Relaxed surfaces of CaZn2N2 (P-3m1)

Miller indices refer to the conventional cell with roughly a = 3.5 Å, c = 6.0 Å. A slab's termination, or an adsorbate's site, needn't be the most stable one. Unless it was free, the lattice is the bulk crystal's, which may come from another functional.

A (10-11) slab (6 Ca, 12 N and 12 Zn atoms), relaxed in r2SCAN:
30
Lattice="3.4405 0 0 1.7202 6.6787 0 0 0 29.9789" pbc="T T F"
Zn 1.72 1.484 7.806
N 3.44 0.465 8.084
Ca 3.44 5.264 8.173
N 1.72 3.46 8.532
Zn 3.44 2.608 9.232
Zn 3.44 0.13 10.126
N 3.44 5.853 10.76
Ca 1.72 4.046 11.009
N 3.44 2.173 11.219
Zn 1.72 1.191 11.788
Zn 3.44 5.524 12.843
N 1.72 4.538 13.458
Ca 3.44 2.684 13.65
N 1.72 0.839 13.848
Zn 1.72 6.548 14.478
Zn 1.72 4.183 15.501
N 3.44 3.214 16.131
Ca 1.72 1.369 16.329
N 1.72 6.193 16.521
Zn 3.44 5.207 17.136
Zn 3.44 2.862 18.191
N 1.72 1.88 18.76
Ca 3.44 0.007 18.97
N 3.44 4.878 19.219
Zn 1.72 3.923 19.853
Zn 1.72 1.445 20.747
N 3.44 0.592 21.447
Ca 3.44 5.467 21.806
N 1.72 3.588 21.895
Zn 3.44 2.569 22.173

A (01-11) slab (6 Ca, 12 N and 12 Zn atoms), relaxed in r2SCAN:
30
Lattice="3.4405 0 0 -1.7202 6.6787 0 0 0 30.5149" pbc="T T F"
Zn 0 4.169 6.935
N 1.72 4.258 7.405
Zn 1.72 2.773 8.776
Ca 1.72 6.277 8.828
N 0 2.102 9.577
N 0 5.731 10.286
Zn 0 3.74 10.942
Ca 1.72 1.293 11.263
Zn 1.72 5.593 11.503
N 1.72 3.601 12.264
N 0 0.399 12.903
Ca 0 2.704 13.843
Zn 1.72 5.029 13.916
Zn 1.72 0.313 14.021
N 0 4.915 15.004
N 1.72 1.731 15.511
Zn 0 6.333 16.494
Zn 0 1.617 16.599
Ca 1.72 3.942 16.672
N 1.72 6.247 17.612
N 0 3.045 18.25
Zn 0 1.053 19.012
Ca 0 5.353 19.252
Zn 1.72 2.906 19.573
N 1.72 0.916 20.229
N 1.72 4.544 20.938
Ca 0 0.369 21.687
Zn 0 3.873 21.739
N 0 2.388 23.11
Zn 1.72 2.477 23.58

A (20-21) slab (16 Ca, 32 N and 32 Zn atoms), relaxed in r2SCAN:
80
Lattice="6.8809 0 0 1.7202 12.3202 0 0 0 26.5844" pbc="T T F"
Ca 1.719 11.93 7.444
Zn 3.549 8.387 7.905
Zn 6.764 8.398 7.902
N 3.318 10.418 7.988
N 6.998 10.421 7.987
Zn 5.158 10.558 7.956
N 5.159 7.332 8.294
N 1.716 7.536 8.407
Ca 6.872 5.712 8.846
Ca 3.453 5.685 8.867
Zn 1.719 9.602 9.044
Zn 5.161 1.945 9.26
Zn 1.72 1.952 9.262
N 6.882 0.907 9.529
N 1.717 3.992 9.57
N 5.164 3.992 9.573
N 3.44 1.059 9.789
Zn 5.16 7.824 10.305
Ca 3.517 11.498 10.316
Ca 6.803 11.49 10.319
Zn 6.875 3.379 10.437
Zn 3.447 3.309 10.462
Zn 1.717 7.543 10.485
N 1.718 9.843 11.039
N 5.161 9.824 11.077
N 3.456 6.828 11.237
N 6.863 6.827 11.244
Zn 6.879 1.114 11.801
Ca 5.152 5.198 11.843
Zn 3.457 9.008 11.825
Zn 6.86 8.994 11.838
Zn 3.444 1.106 11.859
Ca 1.727 5.094 11.888
N 6.886 3.277 12.44
N 3.44 3.345 12.481
N 1.716 0.334 12.634
N 5.167 0.33 12.631
Zn 1.729 2.466 13.245
Zn 5.155 2.498 13.23
Zn 3.432 6.972 13.34
Ca 1.719 10.898 13.269
Ca 5.162 10.86 13.315
Zn 6.887 6.939 13.354
N 3.445 9.104 13.951
N 6.875 9.108 13.954
N 1.721 6.093 14.103
N 5.156 6.161 14.145
Zn 5.181 0.444 14.746
Ca 6.89 4.24 14.741
Ca 3.433 4.344 14.696
Zn 1.716 8.332 14.726
Zn 1.703 0.43 14.759
Zn 5.163 8.324 14.783
N 1.705 2.61 15.347
N 5.179 2.611 15.34
N 1.72 11.934 15.507
N 5.163 11.916 15.545
Zn 3.443 1.895 16.099
Zn 1.714 6.129 16.122
Zn 5.167 6.058 16.147
Zn 6.881 1.614 16.279
Ca 3.364 10.26 16.268
Ca 6.958 10.268 16.265
N 1.721 8.379 16.795
N 3.444 5.445 17.015
N 6.878 5.446 17.011
N 5.16 8.531 17.055
Zn 3.44 7.486 17.323
Zn 6.881 7.493 17.324
Zn 5.161 12.156 17.54
Ca 5.17 3.726 17.738
Ca 1.708 3.753 17.717
N 3.445 1.902 18.177
N 6.883 2.106 18.291
Zn 1.723 11.2 18.628
N 3.563 11.34 18.597
N 6.764 11.337 18.597
Zn 5.278 1.04 18.683
Zn 1.612 1.051 18.68
Ca 5.161 9.828 19.14
